Relaxed structures: Fm-3m AgCl(110) on Pnma LaCrO3(100)

2 cells of AgCl(110) on 1 of LaCrO3(100), with [001] along [001]; the film is strained by +0.2% and −0.5% in the plane and +0.5% along its normal. The learned potential PET-MAD placed the film on the substrate, for up to three pairs of terminations. DFT then relaxed up to 6 Å on each side of the interface, with the rest of the substrate held and the rest of the film rigid, and the same atoms of each slab alone.

The interface (24 Ag, 24 Cl, 14 Cr, 14 La and 42 O atoms), relaxed in r2SCAN+rVV10:
118
Lattice="5.5128 0 0 0 7.74 0 0 0 56" pbc="T T F"
O 3.784 0.079 7.118
O 3.779 3.79 7.116
O 0.411 1.936 7.953
La 2.916 5.806 7.975
O 5.368 5.802 8.137
Cr 5.374 0.075 8.155
La 2.815 1.937 8.182
Cr 5.372 3.796 8.153
O 1.535 4.082 9.234
O 1.533 7.529 9.231
O 4.346 0.261 9.747
O 4.344 3.605 9.747
La 0.088 5.804 10.683
Cr 2.759 0.011 10.84
O 2.404 1.934 10.835
Cr 2.759 3.859 10.84
O 3.11 5.805 10.816
La 0 1.935 11.029
O 1.263 4.156 12.094
O 1.264 7.452 12.094
O 4.004 0.288 12.377
O 4.004 3.582 12.377
La 2.73 5.805 13.502
Cr 0 0 13.613
O 0.384 1.935 13.571
Cr 0 3.87 13.613
La 2.783 1.935 13.724
O 5.129 5.805 13.656
O 1.509 4.158 14.849
O 1.509 7.452 14.849
O 4.266 0.288 15.113
O 4.266 3.582 15.113
La 0.026 5.805 16.237
Cr 2.756 0 16.348
O 2.372 1.935 16.305
Cr 2.756 3.87 16.348
O 3.14 5.805 16.391
La 5.486 1.935 16.459
O 1.247 4.158 17.584
O 1.247 7.452 17.584
O 4.004 0.288 17.848
O 4.004 3.582 17.848
O 0.384 1.935 19.04
La 2.73 5.805 18.972
Cr 0 0 19.083
Cr 0 3.87 19.083
O 5.129 5.805 19.126
La 2.783 1.935 19.195
O 1.528 4.142 20.294
O 1.529 7.468 20.294
O 4.263 0.251 20.612
O 4.263 3.618 20.613
La 5.489 5.804 21.681
Cr 2.722 0.013 21.833
O 2.378 1.935 21.774
Cr 2.722 3.856 21.832
O 3.055 5.803 21.893
La 5.437 1.934 21.975
O 1.111 4.081 22.955
O 1.11 7.527 22.955
O 3.894 0.265 23.428
O 3.897 3.603 23.43
La 2.744 5.803 24.39
O 0.262 1.932 24.475
Cr 0.051 3.899 24.531
O 5.173 5.805 24.473
Cr 0.051 7.709 24.53
La 2.663 1.934 24.759
O 1.689 4.006 25.525
O 1.691 7.601 25.525
Cl 4.319 0.124 26.892
Cl 4.323 3.752 26.893
Ag 1.449 4.386 27.605
Ag 1.435 7.203 27.594
Ag 3.665 5.817 28.742
Cl 1.388 1.925 28.941
Ag 4.174 1.954 29.049
Cl 0.763 5.81 29.556
Cl 3.66 0.022 31.001
Cl 3.614 3.902 30.997
Ag 0.898 0.206 31.101
Ag 0.828 3.642 31.057
Cl 0.857 1.953 33.031
Ag 3.614 1.953 33.031
Cl 0.857 5.823 33.031
Ag 3.614 5.823 33.031
Ag 0.857 0.018 34.986
Cl 3.614 0.018 34.986
Ag 0.857 3.888 34.986
Cl 3.614 3.888 34.986
Cl 0.857 1.953 36.941
Ag 3.614 1.953 36.941
Cl 0.857 5.823 36.941
Ag 3.614 5.823 36.941
Ag 0.857 0.018 38.896
Cl 3.614 0.018 38.896
Ag 0.857 3.888 38.896
Cl 3.614 3.888 38.896
Cl 0.857 1.953 40.852
Ag 3.614 1.953 40.852
Cl 0.857 5.823 40.852
Ag 3.614 5.823 40.852
Ag 0.857 0.018 42.807
Cl 3.614 0.018 42.807
Ag 0.857 3.888 42.807
Cl 3.614 3.888 42.807
Ag 3.598 1.944 44.716
Ag 3.598 5.814 44.716
Cl 0.854 1.955 44.802
Cl 0.854 5.825 44.802
Cl 3.633 0.011 46.667
Cl 3.633 3.881 46.667
Ag 0.879 0.01 46.894
Ag 0.879 3.88 46.894
Ag 3.657 1.942 48.476
Ag 3.657 5.812 48.476
Cl 0.888 1.948 48.796
Cl 0.888 5.818 48.796

The strained slab of Fm-3m AgCl(110) alone (24 Ag and 24 Cl atoms), relaxed in r2SCAN+rVV10:
48
Lattice="5.5128 0 0 0 7.74 0 0 0 35.84" pbc="T T F"
Cl 4.139 0.018 7.089
Cl 3.029 3.884 7.074
Ag 1.645 0.022 7.622
Ag 0 3.889 7.624
Ag 3.583 1.958 8.92
Ag 3.585 5.822 8.914
Cl 0.83 1.959 9.226
Cl 0.833 5.824 9.223
Cl 3.535 0.033 11.035
Cl 3.637 3.904 11.032
Ag 0.758 0.024 11.15
Ag 0.896 3.896 11.155
Cl 0.836 1.966 13.042
Ag 3.592 1.966 13.042
Cl 0.836 5.836 13.042
Ag 3.592 5.836 13.042
Ag 0.836 0.031 14.997
Cl 3.592 0.031 14.997
Ag 0.836 3.901 14.997
Cl 3.592 3.901 14.997
Cl 0.836 1.966 16.953
Ag 3.592 1.966 16.953
Cl 0.836 5.836 16.953
Ag 3.592 5.836 16.953
Ag 0.836 0.031 18.908
Cl 3.592 0.031 18.908
Ag 0.836 3.901 18.908
Cl 3.592 3.901 18.908
Cl 0.836 1.966 20.863
Ag 3.592 1.966 20.863
Cl 0.836 5.836 20.863
Ag 3.592 5.836 20.863
Ag 0.836 0.031 22.818
Cl 3.592 0.031 22.818
Ag 0.836 3.901 22.818
Cl 3.592 3.901 22.818
Ag 3.576 1.957 24.727
Ag 3.576 5.827 24.727
Cl 0.833 1.968 24.814
Cl 0.833 5.838 24.814
Cl 3.611 0.024 26.678
Cl 3.611 3.894 26.678
Ag 0.857 0.023 26.905
Ag 0.857 3.893 26.905
Ag 3.636 1.955 28.488
Ag 3.636 5.825 28.488
Cl 0.867 1.961 28.808
Cl 0.867 5.831 28.808

The interface (24 Ag, 24 Cl, 14 Cr, 14 La and 42 O atoms), relaxed in r2SCAN+rVV10:
118
Lattice="5.5128 0 0 0 7.74 0 0 0 56" pbc="T T F"
O 1.984 0.02 7.155
O 3.777 3.854 7.199
Cr 0.359 0.042 8.142
O 0.194 1.935 8.144
O 5.299 5.967 8.108
La 2.791 2.012 8.235
Cr 5.338 3.875 8.219
La 2.885 5.902 8.188
O 1.504 4.112 9.182
O 4.057 0.247 9.527
O 4.347 3.708 9.845
O 1.262 7.555 9.764
O 2.385 1.991 10.887
La 0.024 5.82 10.857
O 3.068 5.811 10.943
Cr 2.74 0.041 10.954
La 5.477 1.873 10.995
Cr 2.768 3.875 10.964
O 1.236 4.157 12.147
O 1.303 7.46 12.296
O 4.004 0.288 12.457
O 4.004 3.582 12.457
La 2.73 5.805 13.582
Cr 0 0 13.693
O 0.384 1.935 13.65
Cr 0 3.87 13.693
O 5.129 5.805 13.736
La 2.783 1.935 13.804
O 1.509 4.158 14.929
O 1.509 7.452 14.929
O 4.266 0.288 15.192
O 4.266 3.582 15.192
La 0.026 5.805 16.317
Cr 2.756 0 16.428
O 2.372 1.935 16.385
Cr 2.756 3.87 16.428
La 5.486 1.935 16.539
O 3.14 5.805 16.471
O 1.247 4.158 17.664
O 1.247 7.452 17.664
O 4.004 0.288 17.927
O 4.004 3.582 17.927
O 0.384 1.935 19.12
La 2.73 5.805 19.052
Cr 0 0 19.163
Cr 0 3.87 19.163
O 5.129 5.805 19.206
La 2.783 1.935 19.274
O 1.56 4.102 20.359
O 4.151 0.265 20.534
O 1.4 7.475 20.529
O 4.301 3.602 20.697
O 2.461 1.899 21.916
Cr 2.766 3.845 21.899
La 0.023 5.821 21.863
O 3.093 5.767 21.937
Cr 2.796 7.698 21.902
La 0.006 1.918 21.952
O 1.153 4.018 23.014
O 4.324 0.143 23.099
O 1.525 7.493 23.431
O 3.955 3.612 23.494
O 0.265 1.87 24.531
La 2.821 5.73 24.543
O 5.263 5.74 24.517
La 2.707 1.847 24.573
Cr 0.12 3.822 24.623
Cr 5.4 7.677 24.651
O 3.729 0.018 25.624
O 1.794 3.902 25.585
Cl 4.602 3.613 26.913
Cl 0.922 7.473 26.92
Ag 1.851 3.429 27.694
Ag 3.649 7.283 27.726
Ag 5.456 1.577 28.776
Ag 0.034 5.436 28.796
Cl 2.748 1.662 29.286
Cl 2.733 5.516 29.298
Cl 5.435 7.445 30.942
Cl 0.036 3.571 30.956
Ag 2.816 3.566 31.165
Ag 2.653 7.443 31.157
Cl 2.73 1.624 33.014
Ag 5.486 1.624 33.014
Cl 2.73 5.494 33.014
Ag 5.486 5.494 33.014
Ag 2.73 3.559 34.97
Cl 5.486 3.559 34.97
Ag 2.73 7.429 34.97
Cl 5.486 7.429 34.97
Cl 2.73 1.624 36.925
Ag 5.486 1.624 36.925
Cl 2.73 5.494 36.925
Ag 5.486 5.494 36.925
Ag 2.73 3.559 38.88
Cl 5.486 3.559 38.88
Ag 2.73 7.429 38.88
Cl 5.486 7.429 38.88
Cl 2.73 1.624 40.835
Ag 5.486 1.624 40.835
Cl 2.73 5.494 40.835
Ag 5.486 5.494 40.835
Ag 2.73 3.559 42.791
Cl 5.486 3.559 42.791
Ag 2.73 7.429 42.791
Cl 5.486 7.429 42.791
Ag 5.47 1.615 44.7
Ag 5.47 5.485 44.7
Cl 2.727 1.626 44.786
Cl 2.727 5.496 44.786
Cl 5.505 3.552 46.651
Cl 5.505 7.422 46.651
Ag 2.751 3.551 46.878
Ag 2.751 7.421 46.878
Ag 0.017 1.613 48.46
Ag 0.017 5.483 48.46
Cl 2.761 1.619 48.78
Cl 2.761 5.489 48.78
